Relaxed surfaces of TiNi2Cu (Pmmn)

Miller indices refer to the conventional cell with roughly a = 4.2 Å, b = 5.2 Å, c = 4.4 Å. A slab's termination, or an adsorbate's site, needn't be the most stable one. Unless it was free, the lattice is the bulk crystal's, which may come from another functional.

A (100) slab (6 Cu, 12 Ni and 6 Ti atoms), relaxed in r2SCAN:
24
Lattice="4.3821 0 0 0 5.14 0 0 0 25.1734" pbc="T T F"
Cu 3.498 1.285 7.325
Ni 1.307 0.064 7.421
Ni 1.307 2.506 7.421
Ti 3.524 3.855 7.437
Ni 2.949 0.001 9.444
Ni 2.949 2.569 9.444
Cu 0.819 3.855 9.439
Ti 0.716 1.285 9.453
Ni 1.435 2.575 11.527
Ti 3.639 3.855 11.53
Ni 1.435 5.135 11.527
Cu 3.543 1.285 11.551
Ni 2.947 0.005 13.646
Ti 0.743 1.285 13.643
Ni 2.947 2.565 13.646
Cu 0.839 3.855 13.623
Cu 3.563 1.285 15.735
Ni 1.433 2.571 15.729
Ti 3.666 3.855 15.721
Ni 1.433 5.138 15.729
Ti 0.858 1.285 17.737
Ni 3.075 2.634 17.752
Cu 0.885 3.855 17.848
Ni 3.075 5.076 17.752

A (100) slab with N added as an adsorbate (12 Cu, 1 N, 24 Ni and 12 Ti atoms), relaxed in r2SCAN with the first 24 atoms held:
49
Lattice="4.3821 5.14 0 -4.3821 5.14 0 0 0 25.1734" pbc="T T F"
Cu -0.885 1.285 6.075
Cu -0.885 6.425 6.075
Ni 1.307 2.506 6.171
Ti -0.858 3.855 6.187
Ni -3.075 5.204 6.171
Ni 1.307 5.204 6.171
Ni 1.307 7.646 6.171
Ti -0.858 8.995 6.187
Ti 0.716 1.285 8.203
Ni -1.433 2.569 8.194
Cu 0.819 3.855 8.189
Ni -1.433 5.141 8.194
Ni 2.949 5.141 8.194
Ti 0.716 6.425 8.203
Ni -1.433 7.708 8.194
Cu 0.819 8.995 8.189
Cu -0.839 1.285 10.301
Ni 1.435 2.575 10.277
Ti -0.743 3.855 10.28
Ni -2.947 5.135 10.277
Ni 1.435 5.135 10.277
Cu -0.839 6.425 10.301
Ni 1.435 7.715 10.277
Ti -0.743 8.995 10.28
Ti 0.744 1.285 12.384
Ni -1.443 2.565 12.388
Cu 0.845 3.864 12.367
Ni 2.939 5.145 12.388
Ni -1.435 5.151 12.39
Ti 0.74 6.425 12.425
Ni -1.435 7.699 12.39
Cu 0.845 8.986 12.367
Ti -0.721 3.83 14.43
Ti -0.721 9.02 14.43
Cu -0.794 1.285 14.452
Ni 1.44 2.584 14.462
Ni -2.942 5.126 14.462
Ni 1.404 5.168 14.525
Cu -0.826 6.425 14.514
Ni 1.404 7.681 14.525
Ti 1.073 1.285 16.52
Ni -1.375 2.481 16.47
Ni -1.404 4.742 16.549
Ni 3.007 5.229 16.47
Ni -1.404 8.108 16.549
Cu 0.803 3.863 16.555
Cu 0.803 8.987 16.555
Ti 0.536 6.425 16.719
N -1.382 6.425 17.198

A (100) slab (12 Cu, 24 Ni and 12 Ti atoms), relaxed in r2SCAN with the first 24 atoms held:
48
Lattice="4.3821 5.14 0 -4.3821 5.14 0 0 0 25.1734" pbc="T T F"
Cu -0.885 1.285 6.075
Cu -0.885 6.425 6.075
Ni 1.307 2.506 6.171
Ti -0.858 3.855 6.187
Ni -3.075 5.204 6.171
Ni 1.307 5.204 6.171
Ni 1.307 7.646 6.171
Ti -0.858 8.995 6.187
Ti 0.716 1.285 8.203
Ni -1.433 2.569 8.194
Cu 0.819 3.855 8.189
Ni -1.433 5.141 8.194
Ni 2.949 5.141 8.194
Ti 0.716 6.425 8.203
Ni -1.433 7.708 8.194
Cu 0.819 8.995 8.189
Cu -0.839 1.285 10.301
Ni 1.435 2.575 10.277
Ti -0.743 3.855 10.28
Ni -2.947 5.135 10.277
Ni 1.435 5.135 10.277
Cu -0.839 6.425 10.301
Ni 1.435 7.715 10.277
Ti -0.743 8.995 10.28
Ti 0.742 1.285 12.392
Ni -1.435 2.565 12.395
Cu 0.839 3.855 12.372
Ni -1.436 5.145 12.395
Ni 2.947 5.145 12.395
Ti 0.743 6.425 12.392
Ni -1.436 7.705 12.395
Cu 0.839 8.995 12.372
Cu -0.824 1.285 14.485
Ni 1.428 2.572 14.48
Ti -0.719 3.855 14.467
Ni -2.954 5.138 14.48
Ni 1.43 5.138 14.481
Cu -0.824 6.425 14.486
Ni 1.43 7.712 14.481
Ti -0.719 8.995 14.467
Ti 0.854 1.285 16.49
Ni -1.315 2.636 16.498
Ni -1.312 5.076 16.499
Ni 3.067 5.074 16.498
Ti 0.854 6.425 16.49
Ni -1.312 7.774 16.499
Cu 0.878 3.855 16.601
Cu 0.878 8.995 16.601

A (100) slab with O added as an adsorbate (12 Cu, 24 Ni, 1 O and 12 Ti atoms), relaxed in r2SCAN with the first 24 atoms held:
49
Lattice="4.3821 5.14 0 -4.3821 5.14 0 0 0 25.1734" pbc="T T F"
Cu -0.885 1.285 6.075
Cu -0.885 6.425 6.075
Ni 1.307 2.506 6.171
Ti -0.858 3.855 6.187
Ni -3.075 5.204 6.171
Ni 1.307 5.204 6.171
Ni 1.307 7.646 6.171
Ti -0.858 8.995 6.187
Ti 0.716 1.285 8.203
Ni -1.433 2.569 8.194
Cu 0.819 3.855 8.189
Ni -1.433 5.141 8.194
Ni 2.949 5.141 8.194
Ti 0.716 6.425 8.203
Ni -1.433 7.708 8.194
Cu 0.819 8.995 8.189
Cu -0.839 1.285 10.301
Ni 1.435 2.575 10.277
Ti -0.743 3.855 10.28
Ni -2.947 5.135 10.277
Ni 1.435 5.135 10.277
Cu -0.839 6.425 10.301
Ni 1.435 7.715 10.277
Ti -0.743 8.995 10.28
Ti 0.749 1.285 12.402
Ni -1.425 2.567 12.382
Cu 0.845 3.852 12.365
Ni -1.424 5.149 12.398
Ni 2.957 5.143 12.382
Ti 0.74 6.425 12.388
Ni -1.424 7.701 12.398
Cu 0.845 8.998 12.365
Cu -0.826 1.285 14.466
Ni 1.458 2.569 14.48
Ti -0.709 3.858 14.476
Ni -2.924 5.141 14.48
Ni 1.443 5.141 14.453
Cu -0.805 6.425 14.522
Ni 1.443 7.709 14.453
Ti -0.709 8.992 14.476
Ti 0.823 1.285 16.547
Ni -1.334 2.631 16.502
Cu 0.864 3.872 16.543
Ni 3.048 5.078 16.502
Ti 0.929 6.425 16.466
Cu 0.864 8.978 16.543
Ni -1.271 5.038 16.651
Ni -1.271 7.812 16.651
O -2.141 6.425 17.646

A (100) slab with O added as an adsorbate (12 Cu, 24 Ni, 1 O and 12 Ti atoms), relaxed in r2SCAN with the first 24 atoms held:
49
Lattice="4.3821 5.14 0 -4.3821 5.14 0 0 0 25.1734" pbc="T T F"
Cu -0.885 1.285 6.075
Cu -0.885 6.425 6.075
Ni 1.307 2.506 6.171
Ti -0.858 3.855 6.187
Ni -3.075 5.204 6.171
Ni 1.307 5.204 6.171
Ni 1.307 7.646 6.171
Ti -0.858 8.995 6.187
Ti 0.716 1.285 8.203
Ni -1.433 2.569 8.194
Cu 0.819 3.855 8.189
Ni -1.433 5.141 8.194
Ni 2.949 5.141 8.194
Ti 0.716 6.425 8.203
Ni -1.433 7.708 8.194
Cu 0.819 8.995 8.189
Cu -0.839 1.285 10.301
Ni 1.435 2.575 10.277
Ti -0.743 3.855 10.28
Ni -2.947 5.135 10.277
Ni 1.435 5.135 10.277
Cu -0.839 6.425 10.301
Ni 1.435 7.715 10.277
Ti -0.743 8.995 10.28
Ti 0.737 1.28 12.402
Ni -1.432 2.564 12.394
Cu 0.838 3.855 12.383
Ni -1.433 5.141 12.376
Ni 2.933 5.152 12.405
Ti 0.741 6.423 12.388
Ni -1.446 7.703 12.383
Cu 0.835 8.988 12.365
Ti -0.738 3.856 14.447
Ni -2.956 5.136 14.431
Cu -0.83 6.429 14.449
Ti -0.734 8.993 14.442
Cu -0.819 1.296 14.506
Ni 1.408 2.556 14.496
Ni 1.407 5.116 14.527
Ni 1.45 7.718 14.483
Ni -1.387 5.159 16.449
Ni 3.044 5.049 16.453
Ti 0.816 6.492 16.459
Ni -1.307 7.768 16.467
Ti 0.781 1.293 16.626
Ni -1.438 2.659 16.58
Cu 0.84 9.03 16.566
Cu 0.859 3.924 16.658
O 0.039 2.505 17.734

A (100) slab with O added as an adsorbate (12 Cu, 24 Ni, 1 O and 12 Ti atoms), relaxed in r2SCAN with the first 24 atoms held:
49
Lattice="4.3821 5.14 0 -4.3821 5.14 0 0 0 25.1734" pbc="T T F"
Cu -0.885 1.285 6.075
Cu -0.885 6.425 6.075
Ni 1.307 2.506 6.171
Ti -0.858 3.855 6.187
Ni -3.075 5.204 6.171
Ni 1.307 5.204 6.171
Ni 1.307 7.646 6.171
Ti -0.858 8.995 6.187
Ti 0.716 1.285 8.203
Ni -1.433 2.569 8.194
Cu 0.819 3.855 8.189
Ni -1.433 5.141 8.194
Ni 2.949 5.141 8.194
Ti 0.716 6.425 8.203
Ni -1.433 7.708 8.194
Cu 0.819 8.995 8.189
Cu -0.839 1.285 10.301
Ni 1.435 2.575 10.277
Ti -0.743 3.855 10.28
Ni -2.947 5.135 10.277
Ni 1.435 5.135 10.277
Cu -0.839 6.425 10.301
Ni 1.435 7.715 10.277
Ti -0.743 8.995 10.28
Ti 0.749 1.286 12.394
Ni -1.428 2.566 12.384
Cu 0.847 3.852 12.369
Ni -1.424 5.143 12.388
Ni 2.947 5.147 12.394
Ti 0.748 6.422 12.383
Ni -1.428 7.709 12.391
Cu 0.839 8.997 12.37
Ni 1.439 7.702 14.447
Cu -0.821 1.271 14.476
Ni 1.431 2.538 14.478
Ti -0.705 3.848 14.463
Ni -2.942 5.129 14.459
Ni 1.431 5.111 14.497
Cu -0.827 6.434 14.48
Ti -0.723 8.983 14.482
Ni -1.321 5.029 16.44
Ni -1.391 2.595 16.466
Ni 3.069 5.085 16.496
Ti 0.843 6.433 16.462
Ti 0.815 1.279 16.611
Ni -1.238 7.706 16.605
Cu 0.866 8.992 16.56
Cu 0.866 3.872 16.674
O 1.645 2.362 17.754
